Relaxed structures from a DFT study of the C vacancy at the Si core of the basal 30° Shockley partial in SiC (P63mc)

They can include metastable forms and reference structures, such as a clean host or a free molecule. Learned potentials proposed many of the starting structures, and made any amorphous part.

The defect in the dipole's cell (C447Si448, charge +2), relaxed in r2SCAN:
895
Lattice="19.1785 -20.1684 -0.681 18.2296 20.1684 0.7312 0 0 12.3107" pbc="T T T"
Si 11.869 0.265 0.047
Si 20.818 -2.199 0.134
C 15.398 -0.33 0.088
C 17.266 -17.955 0.194
Si 20.836 -17.331 0.196
C 20.898 -5.353 0.242
Si 19.104 -4.728 0.23
C 19.056 -2.833 0.159
C 24.444 -2.797 0.184
Si 15.492 -2.218 0.194
Si 26.214 -2.146 0.214
C 15.55 -15.432 0.291
C 20.886 -15.442 0.25
Si 19.115 -14.806 0.262
C 19.14 -12.913 0.293
C 24.501 -12.927 0.314
Si 15.586 -12.283 0.329
Si 20.926 -12.289 0.293
C 15.592 -10.402 0.327
C 20.932 -10.398 0.303
Si 17.369 -9.77 0.304
Si 22.713 -9.765 0.323
C 17.362 -7.878 0.285
C 22.706 -7.861 0.316
Si 15.582 -7.258 0.3
Si 20.917 -7.245 0.284
C 15.563 -5.374 0.272
Si 13.782 -4.754 0.312
Si 24.468 -4.7 0.277
C 13.743 -2.862 0.276
Si 10.25 -2.317 0.337
C 13.804 -12.901 0.369
C 10.257 -10.388 0.43
C 26.287 -10.404 0.383
Si 12.036 -9.77 0.379
Si 28.07 -9.776 0.449
C 12.033 -7.891 0.358
Si 10.252 -7.282 0.419
Si 26.281 -7.225 0.39
C 10.249 -5.412 0.422
C 26.279 -5.303 0.358
C 28.066 -7.857 0.473
Si 8.479 -4.783 0.496
Si 29.888 -4.716 0.531
C 8.486 -2.905 0.535
C 31.664 -5.338 0.588
C 29.907 -2.744 0.569
Si 4.998 -2.221 0.649
Si 8.667 0.248 0.591
C 3.217 -2.844 0.664
Si 31.741 -2.179 0.672
C 5.071 -0.327 0.748
C 31.797 -0.278 0.807
Si 3.324 0.313 0.776
Si 35.419 0.326 0.836
C 3.423 2.203 0.873
Si 7.051 2.786 0.938
Si 30.1 0.443 1.047
C 8.847 2.115 0.989
Si 33.745 2.855 0.969
C 7.09 4.685 0.996
Si 5.304 5.337 0.964
Si 7.112 7.856 1.04
C 30.198 2.289 1.054
Si 10.699 5.294 1.121
Si 32.02 5.384 1.078
C 10.69 7.211 1.122
Si 28.476 3.006 1.159
C 28.486 4.841 1.171
Si 26.703 5.432 1.246
C 26.707 7.302 1.235
Si 12.473 7.849 1.204
Si 28.485 7.912 1.176
C 12.464 9.753 1.213
Si 24.925 10.402 1.229
C 24.928 12.282 1.224
Si 12.47 12.918 1.243
C 25.005 2.252 1.319
C 12.498 4.684 1.258
C 23.186 4.752 1.324
Si 16.078 5.349 1.327
Si 21.403 5.374 1.344
C 16.054 7.246 1.283
C 21.385 7.264 1.31
Si 17.829 7.876 1.304
Si 23.153 7.899 1.286
C 17.818 9.766 1.291
C 23.15 9.776 1.266
Si 14.248 10.387 1.259
Si 19.597 10.399 1.292
C 14.249 12.295 1.278
C 19.602 12.293 1.299
Si 17.828 12.914 1.306
Si 23.158 12.91 1.27
C 17.849 14.806 1.336
C 23.172 14.792 1.3
Si 16.082 15.437 1.334
Si 21.41 15.431 1.336
Si 25.086 0.363 1.447
C 14.342 2.19 1.423
C 19.71 2.216 1.429
Si 12.525 2.785 1.354
Si 17.918 2.837 1.428
Si 23.221 2.868 1.374
C 17.868 4.726 1.359
C 16.126 17.335 1.395
Si 17.922 17.964 1.414
C 23.363 -0.298 1.526
Si 19.809 0.322 1.536
C 17.994 19.86 1.494
C 18.064 -0.321 1.575
Si 14.453 0.298 1.601
C 19.928 -17.959 1.72
Si 18.169 -17.325 1.741
C 16.396 -2.845 1.732
C 21.736 -2.822 1.694
Si 18.151 -2.209 1.686
Si 23.502 -2.184 1.69
C 12.664 -0.351 1.694
C 18.214 -15.438 1.796
Si 16.449 -14.8 1.829
Si 21.793 -14.815 1.798
C 21.818 -12.916 1.829
Si 18.253 -12.287 1.837
C 18.259 -10.401 1.841
Si 20.038 -9.768 1.839
C 14.695 -7.879 1.848
C 20.031 -7.871 1.824
Si 18.247 -7.252 1.817
C 18.226 -5.364 1.78
C 23.583 -5.334 1.818
Si 16.441 -4.738 1.793
Si 21.78 -4.719 1.775
C 27.205 -2.721 1.818
Si 12.829 -2.233 1.808
C 16.47 -12.911 1.859
Si 12.924 -12.268 1.919
Si 23.606 -12.296 1.85
C 12.928 -10.395 1.909
C 23.609 -10.397 1.868
Si 14.703 -9.767 1.869
Si 25.392 -9.766 1.912
C 25.387 -7.85 1.918
Si 12.913 -7.263 1.885
Si 23.595 -7.234 1.859
C 12.894 -5.378 1.868
Si 11.113 -4.756 1.944
Si 27.187 -4.663 1.905
Si 9.363 -9.77 1.977
C 9.362 -7.897 1.963
Si 7.588 -7.273 2.023
Si 28.967 -7.232 2.028
C 7.597 -5.399 2.045
C 28.975 -5.308 2.041
C 11.067 -2.831 1.951
Si 5.838 -4.749 2.105
Si 7.665 -2.258 2.117
Si 32.58 -4.72 2.153
C 5.874 -2.856 2.163
C 32.613 -2.813 2.209
Si 2.347 -2.208 2.214
Si 29.032 -2.155 2.151
C 7.825 -0.367 2.195
Si 34.425 -2.2 2.256
C 2.414 -0.313 2.292
Si 0.665 0.32 2.314
Si 6.025 0.287 2.276
C 34.494 -0.303 2.352
Si 32.745 0.346 2.41
Si 27.636 0.554 2.427
C 6.124 2.175 2.444
Si 4.344 2.82 2.43
C 29.268 -0.291 2.528
C 32.838 2.227 2.501
C 4.393 4.713 2.488
Si 9.781 2.726 2.619
Si 31.103 2.89 2.603
C 9.792 4.645 2.625
C 31.123 4.763 2.627
Si 8.001 5.307 2.559
C 8.008 7.221 2.584
C 27.617 2.37 2.711
Si 29.368 5.433 2.705
C 29.375 7.301 2.708
Si 9.793 7.845 2.651
C 9.787 9.755 2.677
Si 11.57 10.387 2.743
Si 25.842 2.928 2.833
C 25.827 4.794 2.802
Si 13.396 5.327 2.799
Si 24.05 5.402 2.848
C 13.376 7.231 2.759
C 18.722 7.255 2.85
C 24.043 7.283 2.823
Si 15.155 7.864 2.809
Si 20.493 7.886 2.846
Si 25.815 7.91 2.78
C 15.143 9.76 2.804
C 20.486 9.771 2.829
C 25.815 9.78 2.761
Si 16.926 10.394 2.827
Si 22.262 10.404 2.81
C 11.569 12.302 2.767
C 16.929 12.293 2.84
C 22.267 12.291 2.811
Si 15.152 12.914 2.827
Si 20.495 12.915 2.838
C 11.608 2.136 2.896
C 22.362 2.23 2.932
C 15.193 4.713 2.867
C 20.53 4.736 2.895
Si 18.745 5.361 2.89
C 15.172 14.812 2.856
C 20.514 14.802 2.868
Si 18.749 15.435 2.885
C 18.791 17.33 2.942
C 26.063 -0.248 3.004
Si 22.45 0.338 3.048
C 17.041 2.206 2.976
Si 15.24 2.823 2.95
Si 20.576 2.849 2.954
C 15.406 -0.334 3.132
C 20.708 -0.311 3.092
Si 17.151 0.311 3.089
C 19.054 -2.833 3.239
Si 20.815 -2.199 3.213
C 17.266 -17.956 3.27
Si 20.837 -17.332 3.271
C 20.887 -15.442 3.327
Si 19.115 -14.807 3.339
C 15.564 -5.375 3.347
C 20.897 -5.353 3.32
Si 19.103 -4.729 3.308
C 13.744 -2.866 3.333
C 24.45 -2.788 3.262
Si 15.492 -2.221 3.259
Si 26.229 -2.127 3.288
Si 11.793 0.255 3.296
C 15.551 -15.432 3.368
C 13.806 -12.899 3.448
C 19.14 -12.913 3.371
C 24.499 -12.924 3.391
Si 15.587 -12.283 3.405
Si 20.926 -12.29 3.37
C 15.592 -10.402 3.402
C 20.931 -10.398 3.38
Si 17.37 -9.77 3.381
Si 22.713 -9.766 3.401
C 12.033 -7.891 3.435
C 17.362 -7.878 3.361
C 22.705 -7.863 3.394
Si 15.582 -7.259 3.377
Si 20.916 -7.245 3.362
C 26.282 -5.301 3.431
Si 13.783 -4.756 3.385
Si 24.475 -4.694 3.355
C 10.256 -10.386 3.508
C 26.288 -10.404 3.46
Si 12.036 -9.77 3.455
Si 28.07 -9.774 3.525
C 28.067 -7.854 3.547
Si 10.252 -7.284 3.487
Si 26.283 -7.219 3.466
C 10.248 -5.415 3.493
Si 8.476 -4.789 3.585
Si 29.896 -4.705 3.621
C 8.474 -2.916 3.646
Si 10.229 -2.315 3.598
C 31.671 -5.348 3.667
C 3.217 -2.844 3.735
C 29.934 -2.804 3.68
Si 4.999 -2.221 3.718
Si 31.748 -2.188 3.769
C 5.08 -0.326 3.791
Si 3.328 0.312 3.833
Si 8.593 0.262 3.841
C 31.861 -0.293 3.94
Si 35.416 0.325 3.912
C 3.426 2.202 3.948
Si 7.036 2.802 4.023
Si 33.745 2.854 4.047
Si 5.3 5.342 4.043
Si 30.121 0.357 4.056
C 8.812 2.138 4.085
C 30.205 2.243 4.129
C 7.082 4.695 4.075
Si 7.111 7.856 4.117
C 10.218 -0.506 4.16
Si 28.476 2.938 4.243
Si 10.7 5.294 4.195
Si 32.022 5.386 4.159
C 10.691 7.211 4.198
C 12.504 4.688 4.329
C 28.485 4.804 4.25
Si 26.708 5.423 4.324
C 26.709 7.297 4.312
Si 12.474 7.849 4.281
Si 28.485 7.915 4.255
C 12.465 9.753 4.29
C 23.15 9.778 4.344
Si 14.249 10.387 4.337
Si 24.925 10.404 4.306
C 24.928 12.283 4.301
Si 12.474 12.918 4.321
Si 23.158 12.911 4.345
C 25 2.263 4.395
Si 12.538 2.795 4.425
C 17.866 4.725 4.437
C 23.183 4.755 4.402
Si 16.076 5.347 4.405
Si 21.402 5.376 4.421
C 16.053 7.245 4.36
C 21.384 7.266 4.388
Si 17.828 7.875 4.381
Si 23.152 7.9 4.363
C 17.818 9.766 4.368
Si 19.597 10.399 4.37
C 14.252 12.292 4.356
C 19.602 12.293 4.376
Si 17.827 12.914 4.384
C 17.849 14.806 4.414
C 23.173 14.793 4.373
Si 16.081 15.437 4.411
Si 21.41 15.432 4.41
Si 25.105 0.376 4.51
C 14.359 2.191 4.495
C 19.708 2.215 4.508
Si 17.916 2.835 4.506
Si 23.22 2.871 4.451
C 16.123 17.336 4.468
Si 17.92 17.964 4.489
C 23.367 -0.289 4.59
Si 19.799 0.321 4.615
C 17.992 19.859 4.569
C 18.046 -0.32 4.655
Si 14.538 0.298 4.663
C 19.931 -17.96 4.797
Si 18.171 -17.327 4.818
C 16.385 -2.842 4.811
C 21.736 -2.82 4.77
Si 18.143 -2.209 4.764
Si 23.501 -2.176 4.762
C 12.849 -0.366 4.751
C 18.214 -15.44 4.874
Si 16.449 -14.801 4.907
Si 21.79 -14.811 4.877
C 16.469 -12.911 4.937
C 21.816 -12.914 4.907
Si 18.253 -12.288 4.915
Si 23.606 -12.296 4.929
C 18.259 -10.401 4.919
C 23.609 -10.397 4.946
Si 14.707 -9.774 4.947
Si 20.038 -9.768 4.916
C 14.705 -7.892 4.926
C 20.029 -7.872 4.902
Si 18.245 -7.252 4.895
Si 23.595 -7.235 4.935
C 12.928 -5.417 4.945
C 18.223 -5.363 4.858
C 23.583 -5.336 4.891
Si 16.436 -4.736 4.871
Si 21.781 -4.718 4.851
C 27.198 -2.733 4.895
Si 12.874 -2.26 4.882
Si 12.923 -12.269 4.997
C 12.928 -10.395 4.988
Si 25.392 -9.765 4.989
C 9.364 -7.889 5.042
C 25.388 -7.849 4.994
Si 12.93 -7.283 4.963
Si 11.154 -4.836 5.019
Si 27.187 -4.666 4.978
C 11.168 -3.007 5.021
Si 9.364 -9.766 5.056
Si 7.587 -7.275 5.102
Si 28.966 -7.234 5.105
C 7.589 -5.404 5.126
C 28.972 -5.324 5.12
Si 5.828 -4.755 5.183
Si 32.586 -4.729 5.229
C 5.841 -2.869 5.242
Si 7.602 -2.251 5.199
Si 29.018 -2.157 5.215
C 32.634 -2.829 5.295
Si 2.354 -2.209 5.29
Si 34.436 -2.203 5.337
C 7.613 -0.357 5.295
C 2.433 -0.313 5.367
C 34.525 -0.307 5.441
Si 0.673 0.318 5.39
Si 5.928 0.303 5.368
C 29.162 -0.27 5.54
Si 32.783 0.334 5.474
C 6.1 2.188 5.524
Si 4.333 2.831 5.51
C 32.848 2.221 5.581
C 4.387 4.72 5.566
Si 8.003 5.308 5.635
Si 9.8 2.739 5.686
Si 31.102 2.873 5.655
C 9.797 4.652 5.701
C 31.125 4.753 5.702
C 8.008 7.221 5.661
Si 9.793 7.844 5.728
C 27.592 2.371 5.786
Si 29.371 5.428 5.77
C 13.375 7.228 5.837
C 29.376 7.298 5.782
C 9.787 9.754 5.753
C 25.816 9.781 5.838
Si 11.57 10.387 5.82
C 11.569 12.299 5.844
C 10.244 -0.514 5.899
Si 25.834 2.935 5.905
C 15.191 4.713 5.948
C 25.822 4.799 5.881
Si 13.394 5.324 5.879
Si 24.048 5.405 5.925
C 18.722 7.255 5.927
C 24.042 7.285 5.9
Si 15.154 7.863 5.887
Si 20.493 7.886 5.924
Si 25.816 7.91 5.857
C 15.144 9.758 5.882
C 20.486 9.771 5.907
Si 16.926 10.392 5.905
Si 22.262 10.405 5.888
C 16.931 12.291 5.918
C 22.268 12.293 5.889
Si 15.155 12.911 5.904
Si 20.496 12.915 5.916
C 15.178 14.807 5.934
C 20.516 14.803 5.946
C 11.639 2.154 5.955
C 22.363 2.23 6.01
Si 15.237 2.822 6.031
Si 20.577 2.849 6.031
C 20.53 4.736 5.972
Si 18.746 5.361 5.968
Si 18.75 15.436 5.962
C 18.793 17.332 6.018
C 25.952 -0.285 6.053
Si 22.454 0.337 6.117
C 17.039 2.206 6.058
C 15.399 -0.33 6.243
C 20.71 -0.312 6.167
Si 11.869 0.265 6.202
Si 17.148 0.312 6.187
Si 27.587 0.557 6.153
C 17.269 -17.958 6.35
C 19.053 -2.834 6.314
C 24.432 -2.802 6.339
Si 15.492 -2.218 6.349
Si 20.815 -2.2 6.288
Si 26.2 -2.141 6.345
Si 20.836 -17.332 6.351
C 15.551 -15.435 6.447
C 20.886 -15.442 6.405
Si 19.115 -14.807 6.418
C 19.14 -12.913 6.448
Si 20.926 -12.29 6.448
C 17.362 -7.879 6.441
Si 20.916 -7.246 6.438
C 15.563 -5.374 6.428
C 20.897 -5.354 6.397
Si 19.103 -4.729 6.385
Si 24.468 -4.701 6.431
C 13.744 -2.862 6.432
C 13.804 -12.905 6.527
C 24.501 -12.928 6.469
Si 15.586 -12.285 6.485
C 15.592 -10.403 6.483
C 20.931 -10.398 6.458
C 26.287 -10.406 6.537
Si 12.036 -9.77 6.534
Si 17.369 -9.77 6.459
Si 22.713 -9.765 6.478
C 12.033 -7.891 6.514
C 22.706 -7.862 6.471
Si 15.582 -7.259 6.455
Si 26.282 -7.221 6.542
C 26.279 -5.303 6.508
Si 13.782 -4.754 6.468
Si 10.25 -2.317 6.493
C 10.257 -10.389 6.585
Si 28.07 -9.777 6.602
C 28.065 -7.86 6.625
Si 10.252 -7.282 6.574
C 10.249 -5.412 6.578
C 31.673 -5.354 6.744
Si 8.479 -4.783 6.651
Si 29.898 -4.713 6.685
C 8.486 -2.905 6.691
C 29.939 -2.808 6.745
Si 8.666 0.248 6.747
C 3.216 -2.844 6.819
Si 4.997 -2.221 6.804
Si 31.756 -2.2 6.836
C 5.07 -0.327 6.903
Si 3.323 0.312 6.931
C 31.876 -0.301 6.995
Si 35.428 0.323 6.989
C 3.423 2.202 7.028
Si 30.147 0.348 7.065
C 8.847 2.115 7.144
Si 7.05 2.786 7.093
Si 33.748 2.851 7.119
Si 5.303 5.336 7.12
C 30.199 2.237 7.195
C 7.09 4.684 7.151
Si 32.02 5.378 7.232
Si 7.111 7.856 7.194
Si 28.478 2.979 7.304
C 28.49 4.827 7.324
Si 10.699 5.294 7.276
C 10.69 7.211 7.277
Si 28.486 7.91 7.331
C 12.498 4.683 7.413
Si 26.707 5.427 7.399
C 16.054 7.246 7.438
C 26.708 7.299 7.39
Si 12.473 7.848 7.359
Si 23.152 7.9 7.441
C 12.465 9.752 7.368
C 17.818 9.765 7.446
C 23.149 9.777 7.422
Si 14.25 10.385 7.414
Si 19.597 10.399 7.447
Si 24.925 10.402 7.385
C 14.253 12.289 7.433
C 24.928 12.282 7.379
Si 12.475 12.914 7.397
Si 23.158 12.91 7.425
C 25.001 2.252 7.475
Si 12.525 2.785 7.509
Si 23.221 2.869 7.53
C 17.868 4.726 7.514
C 23.184 4.753 7.48
Si 16.078 5.349 7.483
Si 21.403 5.375 7.499
C 21.385 7.265 7.466
Si 17.829 7.875 7.459
C 19.603 12.292 7.454
Si 17.829 12.913 7.461
C 17.852 14.804 7.491
C 23.172 14.792 7.455
Si 16.084 15.434 7.488
Si 21.409 15.431 7.491
C 16.13 17.332 7.549
Si 25.064 0.356 7.593
C 14.343 2.19 7.578
C 19.711 2.216 7.586
Si 17.919 2.837 7.583
Si 17.925 17.962 7.569
C 18.001 19.858 7.649
C 18.064 -0.321 7.732
C 23.344 -0.299 7.685
Si 19.81 0.321 7.693
C 21.73 -2.824 7.85
Si 18.151 -2.21 7.842
Si 23.493 -2.184 7.84
C 12.665 -0.351 7.85
Si 14.454 0.299 7.756
C 19.929 -17.96 7.877
Si 18.171 -17.326 7.897
C 18.226 -5.364 7.936
Si 16.441 -4.738 7.949
Si 21.778 -4.72 7.929
C 16.396 -2.845 7.888
C 18.214 -15.439 7.952
Si 16.45 -14.801 7.984
Si 21.793 -14.815 7.953
C 16.47 -12.912 8.014
C 21.818 -12.916 7.985
Si 18.253 -12.288 7.992
Si 23.606 -12.296 8.006
C 18.259 -10.401 7.997
C 23.609 -10.397 8.023
Si 14.702 -9.768 8.025
Si 20.038 -9.768 7.994
C 14.694 -7.88 8.004
C 20.031 -7.872 7.98
Si 12.913 -7.263 8.04
Si 18.247 -7.252 7.972
Si 23.594 -7.235 8.014
C 12.894 -5.378 8.023
C 23.581 -5.337 7.972
Si 27.185 -4.669 8.049
C 27.203 -2.727 7.964
Si 12.829 -2.233 7.963
Si 12.923 -12.27 8.074
C 12.927 -10.397 8.065
Si 9.363 -9.771 8.132
Si 25.392 -9.767 8.066
C 9.362 -7.897 8.119
C 25.386 -7.851 8.071
Si 11.113 -4.756 8.1
C 11.068 -2.831 8.106
Si 7.588 -7.274 8.178
Si 28.964 -7.243 8.179
C 7.597 -5.399 8.201
C 28.972 -5.329 8.19
Si 5.838 -4.749 8.26
Si 32.588 -4.734 8.302
C 5.874 -2.855 8.318
Si 7.665 -2.258 8.272
Si 29.033 -2.183 8.266
C 32.633 -2.831 8.372
Si 2.348 -2.209 8.37
Si 34.439 -2.207 8.415
C 7.824 -0.367 8.35
C 2.416 -0.314 8.448
Si 6.024 0.287 8.432
C 34.523 -0.31 8.52
Si 0.667 0.319 8.472
Si 32.784 0.334 8.535
Si 27.619 0.557 8.515
C 29.245 -0.311 8.633
C 6.124 2.174 8.6
Si 4.344 2.819 8.585
C 4.393 4.713 8.643
C 32.846 2.215 8.658
Si 31.104 2.864 8.719
Si 8.001 5.306 8.714
C 8.008 7.22 8.739
Si 9.781 2.726 8.774
C 9.792 4.645 8.78
C 31.121 4.743 8.784
Si 9.793 7.844 8.806
C 9.787 9.753 8.831
C 27.622 2.369 8.868
Si 29.368 5.424 8.854
C 13.376 7.23 8.914
C 29.376 7.295 8.863
Si 25.816 7.908 8.935
C 25.815 9.778 8.916
Si 11.57 10.384 8.897
C 11.569 12.296 8.922
Si 25.848 2.925 8.982
C 15.193 4.713 9.023
C 25.829 4.792 8.957
Si 13.396 5.327 8.954
Si 18.746 5.361 9.046
Si 24.052 5.401 9.002
C 18.722 7.255 9.005
C 24.044 7.282 8.978
Si 15.155 7.863 8.965
Si 20.494 7.885 9.002
C 15.144 9.758 8.96
C 20.486 9.77 8.985
Si 16.927 10.392 8.983
Si 22.262 10.404 8.966
C 16.932 12.29 8.995
C 22.267 12.291 8.967
Si 15.156 12.909 8.981
Si 20.495 12.915 8.994
C 15.179 14.805 9.012
C 20.515 14.802 9.024
Si 18.75 15.434 9.041
C 26.056 -0.251 9.149
C 11.608 2.136 9.051
C 17.041 2.206 9.132
C 22.363 2.229 9.09
Si 15.24 2.823 9.106
Si 20.577 2.849 9.11
C 20.53 4.736 9.051
C 18.792 17.33 9.098
Si 17.152 0.311 9.245
Si 22.452 0.337 9.208
C 15.407 -0.334 9.288
C 20.71 -0.311 9.254
C 17.267 -17.957 9.427
Si 20.838 -17.332 9.427
C 19.054 -2.833 9.396
C 24.446 -2.791 9.413
Si 15.492 -2.221 9.414
Si 20.815 -2.199 9.37
Si 26.214 -2.121 9.411
C 15.551 -15.434 9.523
C 20.887 -15.442 9.483
Si 19.116 -14.807 9.495
C 19.14 -12.913 9.526
C 24.499 -12.924 9.547
Si 20.926 -12.29 9.525
C 20.931 -10.398 9.536
Si 17.369 -9.77 9.536
C 17.362 -7.879 9.517
C 22.705 -7.863 9.55
Si 15.582 -7.259 9.533
Si 20.916 -7.246 9.517
C 15.564 -5.375 9.502
C 20.897 -5.354 9.477
Si 13.783 -4.756 9.54
Si 19.103 -4.729 9.464
Si 24.47 -4.696 9.506
C 13.744 -2.866 9.489
Si 11.793 0.255 9.451
C 13.805 -12.904 9.602
Si 15.586 -12.284 9.56
C 15.592 -10.403 9.557
C 26.287 -10.405 9.615
Si 12.036 -9.77 9.61
Si 22.713 -9.766 9.556
C 12.033 -7.891 9.591
Si 10.252 -7.284 9.642
Si 26.281 -7.227 9.618
C 10.248 -5.415 9.648
C 26.278 -5.305 9.581
C 10.256 -10.388 9.663
Si 28.07 -9.778 9.68
C 28.066 -7.859 9.703
Si 8.476 -4.789 9.74
Si 29.9 -4.752 9.749
C 31.676 -5.358 9.821
C 8.473 -2.916 9.801
C 29.946 -2.832 9.8
Si 10.229 -2.315 9.753
C 3.218 -2.844 9.891
Si 4.999 -2.221 9.874
Si 31.765 -2.211 9.914
C 5.08 -0.326 9.947
Si 3.328 0.312 9.989
Si 8.593 0.262 9.996
Si 30.191 0.378 10.047
C 31.872 -0.312 10.088
Si 35.424 0.323 10.073
C 3.426 2.202 10.103
C 8.812 2.138 10.24
Si 7.036 2.801 10.178
Si 33.748 2.853 10.199
C 7.082 4.695 10.23
Si 5.3 5.341 10.198
C 10.218 -0.506 10.315
C 30.196 2.218 10.296
Si 32.022 5.38 10.31
Si 7.111 7.855 10.272
Si 28.47 2.937 10.386
C 28.489 4.8 10.406
Si 10.7 5.294 10.351
C 10.691 7.211 10.354
Si 12.474 7.848 10.437
Si 28.486 7.913 10.409
C 12.465 9.752 10.446
C 25.009 2.259 10.549
C 12.504 4.688 10.484
Si 26.71 5.419 10.477
C 16.053 7.245 10.516
C 21.386 7.265 10.543
C 26.71 7.294 10.468
Si 17.828 7.875 10.537
Si 23.153 7.898 10.518
C 17.818 9.765 10.524
C 23.15 9.776 10.5
Si 14.251 10.384 10.492
Si 19.597 10.398 10.525
Si 24.926 10.403 10.461
C 14.254 12.288 10.511
C 19.603 12.292 10.532
C 24.928 12.283 10.456
Si 12.477 12.907 10.474
Si 17.828 12.913 10.539
Si 23.158 12.91 10.501
C 23.173 14.793 10.528
C 14.359 2.191 10.65
Si 12.538 2.795 10.58
Si 23.225 2.868 10.606
C 17.867 4.725 10.593
C 23.186 4.752 10.557
Si 16.076 5.347 10.561
Si 21.404 5.374 10.577
C 17.851 14.804 10.57
Si 16.084 15.434 10.567
Si 21.41 15.432 10.566
C 16.129 17.333 10.63
Si 17.924 17.963 10.648
Si 25.132 0.375 10.659
C 19.708 2.215 10.664
Si 17.916 2.835 10.662
C 17.997 19.859 10.73
C 18.047 -0.32 10.812
C 23.387 -0.289 10.755
Si 14.538 0.298 10.818
Si 19.8 0.321 10.772
C 21.74 -2.819 10.926
Si 18.144 -2.208 10.92
Si 23.507 -2.175 10.917
C 12.849 -0.366 10.906
C 19.931 -17.96 10.954
Si 18.171 -17.326 10.975
C 18.214 -15.439 11.029
Si 21.79 -14.811 11.032
C 18.223 -5.363 11.014
C 23.584 -5.335 11.048
Si 16.436 -4.736 11.027
Si 21.781 -4.717 11.007
C 16.386 -2.842 10.967
C 27.176 -2.739 11.04
Si 12.874 -2.26 11.037
Si 16.45 -14.8 11.062
C 16.469 -12.911 11.091
C 21.816 -12.914 11.063
Si 18.253 -12.287 11.07
Si 23.606 -12.296 11.084
C 12.928 -10.395 11.142
C 18.259 -10.401 11.074
C 23.609 -10.397 11.102
Si 14.707 -9.774 11.102
Si 20.038 -9.768 11.072
Si 25.392 -9.766 11.145
C 14.705 -7.892 11.081
C 20.029 -7.871 11.058
Si 12.93 -7.283 11.118
Si 18.245 -7.252 11.05
Si 23.595 -7.235 11.091
C 12.928 -5.417 11.101
Si 27.17 -4.704 11.13
Si 12.924 -12.268 11.151
Si 9.365 -9.766 11.21
C 9.364 -7.889 11.197
C 25.388 -7.849 11.15
Si 11.154 -4.836 11.174
C 11.168 -3.007 11.176
Si 7.587 -7.275 11.257
Si 28.964 -7.246 11.261
C 7.589 -5.404 11.281
C 28.97 -5.322 11.27
Si 5.828 -4.755 11.338
Si 28.986 -2.392 11.294
Si 32.586 -4.73 11.384
C 5.842 -2.869 11.398
Si 7.602 -2.25 11.354
Si 2.355 -2.209 11.447
C 32.628 -2.825 11.452
Si 34.436 -2.202 11.494
C 7.614 -0.357 11.45
C 2.434 -0.313 11.524
Si 0.675 0.318 11.549
Si 5.928 0.303 11.523
C 34.511 -0.305 11.599
Si 32.772 0.347 11.632
C 6.1 2.188 11.68
C 32.846 2.225 11.734
Si 4.334 2.831 11.665
C 4.387 4.72 11.721
Si 9.8 2.739 11.842
Si 31.108 2.877 11.815
Si 8.003 5.307 11.791
C 8.008 7.221 11.817
C 27.616 2.361 11.944
C 9.797 4.652 11.857
C 31.124 4.752 11.854
Si 29.371 5.431 11.924
C 29.377 7.299 11.937
Si 9.793 7.843 11.884
C 9.787 9.754 11.91
C 25.83 4.79 12.037
Si 13.394 5.324 12.035
C 13.375 7.228 11.993
Si 15.154 7.863 12.043
Si 25.816 7.91 12.011
C 15.143 9.759 12.038
C 25.816 9.781 11.992
Si 11.57 10.384 11.976
Si 22.262 10.404 12.043
C 11.569 12.299 12
C 22.268 12.292 12.044
C 10.244 -0.514 12.055
C 11.639 2.154 12.111
Si 25.839 2.923 12.059
C 15.191 4.713 12.103
C 20.531 4.735 12.127
Si 18.746 5.361 12.123
Si 24.051 5.4 12.08
C 18.723 7.255 12.083
C 24.045 7.282 12.055
Si 20.494 7.885 12.079
C 20.486 9.771 12.063
Si 16.926 10.392 12.06
C 16.93 12.291 12.073
Si 15.154 12.911 12.06
Si 20.496 12.915 12.071
C 15.176 14.807 12.09
C 20.516 14.803 12.102
Si 18.751 15.436 12.119
C 26.02 -0.285 12.213
C 17.038 2.206 12.213
C 22.366 2.229 12.165
Si 15.236 2.822 12.186
Si 20.578 2.848 12.186
C 18.795 17.331 12.176
C 20.717 -0.311 12.324
Si 17.147 0.312 12.343
Si 22.463 0.338 12.273
Si 27.673 0.561 12.343
